Relaxed crystal structures

Ag7Sn (P-6m2), relaxed in PBEsol:
{"group": "P-6m2", "cell": {"a": 5.805, "c": 4.753}, "sites": [["Sn", "1a", 0, 0, 0], ["Ag", "3j", 0.5001, 0.4999, 0], ["Ag", "1f", "2/3", "1/3", 0.5], ["Ag", "3k", 0.1689, 0.8311, 0.5]]}

Cu7Ag3 (P4/mmm), relaxed in r2SCAN+rVV10:
{"group": "P4/mmm", "cell": {"a": 2.833, "c": 16.214}, "sites": [["Cu", "1a", 0, 0, 0], ["Cu", "2g", 0, 0, 0.1742], ["Cu", "2h", 0.5, 0.5, 0.087], ["Cu", "2h", 0.5, 0.5, 0.2612], ["Ag", "1d", 0.5, 0.5, 0.5], ["Ag", "2g", 0, 0, 0.3709]]}
